Relaxed structures from a DFT study of the reaction (CH3)2NNH2* → N(CH3)2* + NH2* on Ir(111) precovered with 9.7 F per nm²

They can include metastable forms and reference structures, such as a clean host or a free molecule. Learned potentials proposed many of the starting structures, and made any amorphous part.

A slab (F10Ir96), relaxed in rev-vdW-DF2 with the first 64 atoms held:
106
Lattice="10.9144 0 0 -5.4572 9.4522 0 0 0 27.5" pbc="T T F"
Ir 1.364 0.788 6
Ir 4.093 0.788 6
Ir 6.822 0.788 6
Ir 9.55 0.788 6
Ir 0 3.151 6
Ir 2.729 3.151 6
Ir 5.457 3.151 6
Ir 8.186 3.151 6
Ir -1.364 5.514 6
Ir 1.364 5.514 6
Ir 4.093 5.514 6
Ir 6.822 5.514 6
Ir -2.729 7.877 6
Ir 0 7.877 6
Ir 2.729 7.877 6
Ir 5.457 7.877 6
Ir 0 0 8.228
Ir 2.729 0 8.228
Ir 5.457 0 8.228
Ir 8.186 0 8.228
Ir -1.364 2.363 8.228
Ir 1.364 2.363 8.228
Ir 4.093 2.363 8.228
Ir 6.822 2.363 8.228
Ir -2.729 4.726 8.228
Ir 0 4.726 8.228
Ir 2.729 4.726 8.228
Ir 5.457 4.726 8.228
Ir -4.093 7.089 8.228
Ir -1.364 7.089 8.228
Ir 1.364 7.089 8.228
Ir 4.093 7.089 8.228
Ir 0 1.575 10.456
Ir 2.729 1.575 10.456
Ir 5.457 1.575 10.456
Ir 8.186 1.575 10.456
Ir -1.364 3.938 10.456
Ir 1.364 3.938 10.456
Ir 4.093 3.938 10.456
Ir 6.822 3.938 10.456
Ir -2.729 6.301 10.456
Ir 0 6.301 10.456
Ir 2.729 6.301 10.456
Ir 5.457 6.301 10.456
Ir -4.093 8.665 10.456
Ir -1.364 8.665 10.456
Ir 1.364 8.665 10.456
Ir 4.093 8.665 10.456
Ir 1.364 0.788 12.684
Ir 4.093 0.788 12.684
Ir 6.822 0.788 12.684
Ir 9.55 0.788 12.684
Ir 0 3.151 12.684
Ir 2.729 3.151 12.684
Ir 5.457 3.151 12.684
Ir 8.186 3.151 12.684
Ir -1.364 5.514 12.684
Ir 1.364 5.514 12.684
Ir 4.093 5.514 12.684
Ir 6.822 5.514 12.684
Ir -2.729 7.877 12.684
Ir 0 7.877 12.684
Ir 2.729 7.877 12.684
Ir 5.457 7.877 12.684
Ir 5.441 0.013 14.929
Ir 8.202 0.014 14.927
Ir 1.372 2.335 14.932
Ir 9.551 2.341 14.929
Ir -0.001 4.715 14.86
Ir 2.753 4.708 14.884
Ir 5.459 4.704 14.926
Ir 8.166 4.734 14.921
Ir -4.075 7.103 14.933
Ir -1.377 7.099 14.922
Ir 1.366 7.098 14.856
Ir 4.105 7.105 14.895
Ir 2.731 -0.001 14.97
Ir 4.095 2.36 14.962
Ir 6.83 2.356 14.957
Ir -5.448 9.448 14.968
Ir -1.316 3.967 17.041
Ir 1.339 3.983 17.048
Ir 0.05 6.274 17.049
Ir 2.704 6.301 17.044
Ir 5.429 6.296 17.043
Ir 1.374 8.601 17.043
Ir 0.003 1.609 17.114
Ir 2.723 1.594 17.111
Ir 5.472 1.554 17.105
Ir 8.198 1.567 17.105
Ir 4.06 3.979 17.105
Ir 6.83 3.955 17.098
Ir -2.703 6.279 17.102
Ir -4.098 8.64 17.123
Ir -1.32 8.629 17.108
Ir 4.073 8.618 17.114
F 5.486 1.539 19.003
F 2.722 1.608 19.009
F 8.203 1.568 19.008
F 0.005 1.656 19.021
F 6.835 3.972 19.004
F 4.031 4.058 19.023
F -2.666 6.247 19.016
F 4.034 8.544 19.032
F -4.103 8.608 19.019
F -1.267 8.603 19.015
